Relaxed surfaces of MnSnO3 (Pnma)

Miller indices refer to the conventional cell with roughly a = 5.5 Å, b = 7.8 Å, c = 5.4 Å. A slab's termination, or an adsorbate's site, needn't be the most stable one. Unless it was free, the lattice is the bulk crystal's, which may come from another functional.

A (010) slab (8 Mn, 24 O and 8 Sn atoms), relaxed in r2SCAN+U with the first 14 atoms held:
40
Lattice="5.354 0 0 0 5.4938 0 0 0 28.4745" pbc="T T F"
O 3.647 1.021 12.476
O 4.384 3.768 12.476
Sn 0 0 12.999
Sn 2.677 2.747 12.999
O 0.97 1.726 13.522
O 1.707 4.473 13.522
Mn 2.636 0.248 14.952
O 3.349 2.376 14.952
Mn 0.041 2.995 14.952
O 4.682 5.123 14.952
O 0.97 1.726 16.383
O 1.707 4.473 16.383
Sn 0 0 16.905
Sn 2.677 2.747 16.905
O 3.305 2.292 7.212
O 4.725 5.039 7.212
Mn 2.878 0.32 7.374
Mn 5.152 3.067 7.374
O 0.924 1.746 8.524
O 1.753 4.493 8.524
Sn 2.653 2.739 9.087
Sn 0.024 5.486 9.087
O 3.617 0.974 9.634
O 4.413 3.721 9.635
O 0.682 0.374 11.043
O 1.995 3.121 11.043
Mn 5.306 2.474 11.062
Mn 2.725 5.221 11.062
O 3.673 1.046 17.482
O 4.358 3.793 17.482
O 0.735 0.363 18.833
O 1.942 3.11 18.833
Mn 5.223 2.5 18.951
Mn 2.808 5.247 18.951
O 3.777 1.186 20.324
O 4.255 3.932 20.324
Sn 0.135 0.004 20.753
Sn 2.542 2.751 20.753
O 0.933 1.739 21.345
O 1.744 4.486 21.344

A (021) slab (16 Mn, 48 O and 16 Sn atoms), relaxed in r2SCAN+U with the first 32 atoms held:
80
Lattice="5.4938 0 0 0 13.255 0 0 0 26.4924" pbc="T T F"
Sn 0 0.279 10.879
Sn 0 6.907 10.879
Mn 5.246 10.188 10.904
O 1.726 5.815 11.029
O 2.376 3.05 11.276
O 4.473 5.219 11.463
O 1.726 13.059 11.873
O 5.123 1.973 12.061
O 4.473 12.463 12.308
Mn 2.499 8.091 12.433
Mn 2.995 1.398 12.481
Sn 2.747 4.744 12.457
Sn 2.747 11.372 12.457
O 1.021 10.28 12.606
O 0.371 7.515 12.853
O 3.768 9.684 13.041
O 1.021 4.269 13.451
O 3.117 6.438 13.639
O 3.768 3.673 13.886
Sn 0 2.582 14.035
Sn 0 9.209 14.035
Mn 0.248 12.556 14.011
Mn 5.246 5.862 14.059
O 1.726 1.49 14.184
O 2.376 11.98 14.431
O 4.473 0.894 14.619
O 1.726 8.734 15.029
O 5.123 10.903 15.217
O 4.473 8.138 15.464
Sn 2.747 0.419 15.613
Mn 2.499 3.766 15.589
Sn 2.747 7.046 15.613
O 1.147 12.666 7.339
Sn 5.302 4.08 7.511
O 4.101 2.059 7.582
O 4.056 12.388 7.559
Mn 5.282 0.626 7.778
O 1.485 9.692 7.772
Sn 0.025 11.079 7.882
Mn 0.486 8.019 8.132
O 4.481 9.313 8.111
O 2.21 7.294 8.279
O 1.568 3.924 8.659
O 5.113 6.537 8.864
Mn 2.533 12.476 9.034
Mn 2.916 5.635 9.237
O 1.016 1.277 9.289
Sn 2.848 2.454 9.258
O 4.26 3.945 9.294
Sn 2.819 9.005 9.279
O 0.407 11.768 9.779
O 3.725 0.73 9.957
O 1.026 8.627 10.299
O 3.143 10.779 10.333
Mn 0.279 3.686 10.806
O 3.818 8.096 10.796
O 1.071 5.857 15.697
Mn 3.026 10.267 15.687
O 0.396 3.175 16.16
O 3.773 5.326 16.194
O 0.978 13.223 16.536
O 3.154 2.185 16.713
Sn 0.072 4.948 17.214
O 1.513 10.008 17.198
Sn 0.101 11.499 17.234
O 3.763 12.677 17.204
Mn 0.169 8.318 17.256
Mn 5.28 1.477 17.458
O 2.366 7.416 17.629
O 4.315 10.03 17.832
O 4.957 6.66 18.214
O 1.734 4.64 18.382
Mn 3.233 5.934 18.361
Sn 2.772 2.874 18.61
Mn 2.534 0.072 18.714
O 4.232 4.261 18.721
O 1.308 1.565 18.934
O 1.355 11.894 18.91
Sn 2.555 9.873 18.981
O 3.893 1.287 19.154

A (110) slab (12 Mn, 36 O and 12 Sn atoms, net moment 2 μB), relaxed in r2SCAN+U with the first 22 atoms held:
60
Lattice="5.354 0 0 0 9.5506 0 0 0 27.7616" pbc="T T F"
Sn 2.677 4.74 11.634
Sn 0 9.516 11.634
O 4.384 5.755 12.168
O 3.349 2.929 12.454
Mn 2.718 7.775 12.554
O 0.97 1.385 12.745
O 3.647 0.125 12.77
Mn 0.041 3.285 12.96
O 0.672 8.131 13.06
O 1.707 5.305 13.346
Sn 2.677 1.545 13.881
Sn 0 6.32 13.881
O 3.647 7.335 14.415
O 4.682 4.51 14.701
Mn 5.313 9.355 14.801
O 4.384 1.705 15.017
O 1.707 2.965 14.992
Mn 2.636 4.865 15.207
O 2.005 0.161 15.307
O 0.97 6.885 15.593
Sn 0 3.125 16.128
Sn 2.677 7.9 16.128
Sn 5.286 6.129 7.062
O 4.257 3.567 7.598
O 3.753 9.026 8.028
O 0.881 7.786 8.203
Mn 2.707 4.312 8.251
O 3.529 6.15 8.259
O 1.829 2.582 8.628
O 0.925 5.102 8.661
Mn 5.334 9.329 8.837
Sn 0.04 3.241 9.239
Sn 2.69 7.795 9.193
O 4.714 1.318 9.998
O 3.708 4.091 10.063
O 1.563 9.433 10.178
Mn 2.656 1.812 10.397
Mn 0.024 6.162 10.361
O 4.403 8.082 10.506
O 2.045 6.625 10.831
O 0.963 3.737 11.082
O 4.291 9.093 16.702
O 3.436 6.033 17.127
Mn 2.73 1.208 17.154
O 0.771 4.577 17.336
O 3.631 3.174 17.384
O 0.619 1.767 17.611
O 1.763 8.701 17.752
Mn 5.147 6.145 18.224
Sn 2.485 4.627 18.527
Sn 5.315 9.413 18.474
Mn 5.083 2.989 18.903
O 4.459 7.668 19.121
O 3.86 1.169 19.192
O 1.424 6.203 19.225
O 4.235 4.553 19.531
Mn 2.451 7.941 19.562
O 1.491 3.186 19.683
O 1.223 0.045 20.106
Sn 2.435 1.584 20.769

A (102) slab (20 Mn, 60 O and 20 Sn atoms), relaxed in r2SCAN+U with the first 32 atoms held:
100
Lattice="7.8124 0 0 0 12.2226 0 0 0 26.4565" pbc="T T F"
O 0.523 8.502 11.246
O 3.383 8.502 11.246
O 1.953 1.676 11.264
O 1.953 4.729 11.259
Sn 0 4.691 12.025
Sn 3.906 4.691 12.025
Mn 5.859 11.043 11.953
Mn 1.953 10.561 12.097
O 4.429 0.879 12.804
O 7.289 0.879 12.804
O 5.859 4.652 12.791
O 5.859 7.705 12.786
Mn 5.859 2.426 13.083
O 0.523 6.356 13.113
O 3.383 6.356 13.113
Sn 0 8.333 13.228
Sn 3.906 8.333 13.228
O 4.429 10.309 13.344
O 7.289 10.309 13.344
Mn 1.953 2.016 13.374
O 0.523 3.564 13.653
O 3.383 3.564 13.653
O 1.953 8.96 13.67
O 1.953 12.013 13.665
Mn 5.859 6.104 14.359
Sn 0 11.974 14.432
Sn 3.906 11.974 14.432
Mn 1.953 5.622 14.504
O 5.859 2.766 15.193
O 4.429 8.163 15.21
O 7.289 8.163 15.21
O 5.859 11.936 15.198
Sn 3.754 2.277 7.105
Mn 5.905 9.257 7.84
O 5.584 1.772 7.887
O 7.23 10.61 7.984
O 4.765 10.771 8.045
O 5.916 5.459 8.051
O 3.485 4.081 8.173
Mn 6.249 0.036 8.335
O 0.452 4.107 8.352
O 7.341 8.026 8.362
O 4.466 8.071 8.354
Sn 0.048 6.021 8.548
Sn 4.003 5.982 8.53
O 0.106 0.884 8.786
O 2.032 6.593 8.819
O 2.003 9.904 8.816
Mn 1.823 11.972 8.755
O 3.014 1.383 8.871
Mn 6.382 3.375 8.897
Mn 1.98 3.368 9.55
Sn 0.17 9.6 9.635
Sn 3.845 9.685 9.629
O 5.89 9.502 10.299
O 5.827 0.374 10.428
O 4.332 6.006 10.501
O 7.406 6.017 10.51
O 3.376 11.351 10.703
Sn 3.91 1.127 10.789
O 7.315 3.047 10.842
Mn 5.866 7.391 10.751
O 0.517 11.279 10.758
Sn 7.806 1.069 10.853
O 4.436 3.065 10.905
Mn 1.988 6.9 10.966
Mn 5.894 9.765 15.491
O 0.529 1.378 15.551
O 3.409 1.396 15.614
Sn 3.9 3.373 15.604
Sn 0.004 3.316 15.668
O 4.423 5.386 15.699
Mn 1.96 9.274 15.705
O 7.282 5.314 15.754
O 3.5 10.648 15.946
O 1.921 4.068 16.029
O 0.426 10.659 15.956
O 1.984 7.163 16.157
Sn 7.751 6.98 16.827
Sn 4.076 7.065 16.821
Mn 5.886 1.074 16.907
Mn 2.475 1.067 17.559
O 6.92 3.06 17.586
O 5.91 6.761 17.641
O 5.938 10.072 17.638
O 4.013 3.559 17.67
Mn 5.729 4.693 17.702
Sn 3.954 10.644 17.908
Sn 0.097 10.683 17.927
O 4.359 0.335 18.105
Mn 2.343 4.406 18.122
O 0.56 8.594 18.102
O 3.435 8.639 18.095
O 7.391 0.362 18.284
O 0.858 5.894 18.412
O 2.01 11.206 18.405
O 3.324 6.055 18.473
O 1.677 2.671 18.569
Mn 1.998 7.408 18.617
Sn 7.661 2.165 19.351
